Relaxed surfaces of Ag2InGaTe2Se2 (C2)

Miller indices refer to the conventional cell with roughly a = 8.9 Å, b = 12.1 Å, c = 6.3 Å, beta = 134.8°. A slab's termination, or an adsorbate's site, needn't be the most stable one. Unless it was free, the lattice is the bulk crystal's, which may come from another functional.

A (110) slab (6 Ag, 3 Ga, 3 In, 6 Se and 6 Te atoms), relaxed in r2SCAN+rVV10 with the first 10 atoms held:
24
Lattice="6.1514 0 0 -3.069 6.7157 0 0 0 30.2328" pbc="T T F"
Se 4.705 0.847 11.877
Ag 0.013 2.852 12.778
Te -1.526 5.098 13.268
Ag 3.089 0.546 14.008
Se 1.473 2.483 14.945
In 3.096 4.469 15.498
Te 1.566 6.671 16.217
Ga 0.02 1.972 16.83
Se -1.433 3.822 17.455
Ag 0.027 5.828 18.355
Te 4.093 2.198 7.256
Ag -0.049 0.815 8.176
Ag -0.412 3.696 8.812
Se -1.493 6.147 9.45
In 3.234 1.501 9.791
Te 1.605 3.639 10.641
Ga 3.08 5.724 11.264
Te 1.499 1.327 18.864
Ag 3.364 3.228 19.662
Se 1.634 5.258 20.379
In -0.067 0.706 21.093
Ga -0.332 4.988 21.659
Te 4.556 2.802 22.106
Se 1.803 0.077 22.772

A (001) slab (12 Ag, 6 Ga, 6 In, 12 Se and 12 Te atoms), relaxed in r2SCAN+rVV10 with the first 24 atoms held:
48
Lattice="8.83 0 0 0 11.8508 0 0 0 27.6119" pbc="T T F"
Se 6.687 4.44 11.435
Se 2.272 10.366 11.435
In 0.12 0.007 11.604
Ag 0.12 5.786 11.604
In 4.535 5.932 11.604
Ag 4.535 11.711 11.604
Se 2.384 4.44 11.773
Se 6.799 10.366 11.773
Te 4.527 1.611 13.746
Te 0.112 7.536 13.746
Ga 2.388 3.102 13.806
Ag 6.803 3.172 13.806
Ga 6.803 9.028 13.806
Ag 2.388 9.098 13.806
Te 0.249 1.611 13.866
Te 4.664 7.536 13.866
Se 2.392 4.44 15.839
Se 6.807 10.366 15.839
In 4.656 0.007 16.008
Ag 4.656 5.786 16.008
In 0.241 5.932 16.008
Ag 0.241 11.711 16.008
Se 6.919 4.44 16.176
Se 2.504 10.366 16.176
Se 2.54 10.145 7.171
Se 6.643 4.102 7.387
Ag 1.171 0.137 8.029
In 6.904 6.141 8.734
Te 4.811 0.959 9.035
Te 0.783 7.023 9.117
Ga 1.949 9.402 9.228
Ga 6.473 2.833 9.424
Te 4.717 7.708 9.47
Te 0.175 1.946 9.623
Ag 2.962 2.439 10.211
Ag 7.478 8.268 10.422
Ag 1.713 2.343 17.19
Ag 6.229 8.364 17.401
Te 0.186 7.871 17.988
Te 4.474 1.783 18.142
Ga 2.717 8.758 18.188
Ga 7.242 3.477 18.384
Te 8.408 1.097 18.495
Te 4.379 6.884 18.577
In 2.287 0.216 18.878
Ag 8.02 6.062 19.583
Se 2.548 10.028 20.225
Se 6.651 4.22 20.441

A (110) slab (6 Ag, 3 Ga, 3 In, 6 Se and 6 Te atoms), relaxed in r2SCAN+rVV10 with the first 10 atoms held:
24
Lattice="6.1514 0 0 -3.069 6.7157 0 0 0 30.1961" pbc="T T F"
Ag 3.089 0.546 11.841
Se 1.473 2.483 12.778
In 3.096 4.469 13.331
Te 1.566 6.671 14.05
Ga 0.02 1.972 14.663
Se -1.433 3.822 15.288
Ag 0.027 5.828 16.188
Te 1.556 1.357 16.679
Ag 3.103 3.522 17.418
Se 1.487 5.459 18.355
Se -1.531 6.436 7.381
Te 1.535 3.969 8.105
In 2.742 1.564 8.613
Ga 3.093 5.819 9.089
Se 4.88 1.053 9.931
Ag 0.386 3.126 10.439
Te -1.537 5.084 11.1
In -0.007 0.74 18.888
Te 4.683 3.001 19.612
Ga 0.136 4.984 20.34
Se 1.782 0.247 20.755
Ag 2.648 2.755 21.379
Ag 3.112 5.653 21.948
Te 0.964 4.382 22.716

A (20-1) slab (6 Ag, 3 Ga, 3 In, 6 Se and 6 Te atoms), relaxed in r2SCAN+rVV10 with the first 8 atoms held:
24
Lattice="7.3838 0 0 -2.1264 7.0709 0 0 0 25.5519" pbc="T T F"
Te -0.013 2.682 11.613
Ag 2.669 3.356 11.68
Te 2.541 6.118 11.747
In 5.18 6.978 11.68
Se -0.941 6.176 13.835
Se 3.611 2.368 13.939
Ag 6.044 3.515 13.887
Ga 1.346 7.009 13.887
Te 2.584 6.284 6.634
Te -0.093 2.717 7.3
Ag 6.86 0.059 8.02
In 2.289 3.974 7.968
Ag 1.744 6.857 9.177
Se 3.874 2.591 9.469
Ga 6.12 3.544 9.465
Se -0.978 5.968 9.601
Te 2.626 6.108 15.972
In 2.39 3.337 16.06
Te -0.199 2.331 16.16
Ag -1.933 6.528 16.274
Ga 5.687 3.712 17.743
Ag 0.698 7.019 17.679
Se 3.629 2.588 18.218
Se -1.339 5.786 18.695

A (11-1) slab (6 Ag, 3 Ga, 3 In, 6 Se and 6 Te atoms), relaxed in r2SCAN+rVV10 with the first 10 atoms held:
24
Lattice="6.3217 0 0 3.1543 6.6761 0 0 0 30.1293" pbc="T T F"
Te 4.64 5.957 12.01
Ag 6.315 3.86 12.66
Se 4.58 1.989 13.513
Ag 6.322 0.124 14.185
Te 7.99 4.536 14.748
Ga 3.161 2.506 15.422
Se 1.741 0.647 16.098
In 6.322 5.253 16.848
Te 4.654 3.123 17.47
Ag 6.328 1.026 18.119
Se 4.186 4.597 7.871
Ag 6.074 6.137 8.29
Ag 6.035 3.398 9.202
Te 4.973 0.768 9.26
Ga 3.201 5.287 9.911
Se 1.769 3.464 10.71
In 3.208 1.361 11.362
Se 7.738 5.818 18.971
Ag 3.248 4.054 19.691
Te 1.796 1.696 20.134
Ga 6.351 6.246 20.944
In 5.875 2.215 21.607
Se 4.825 4.548 21.72
Te 4.684 0.191 22.953
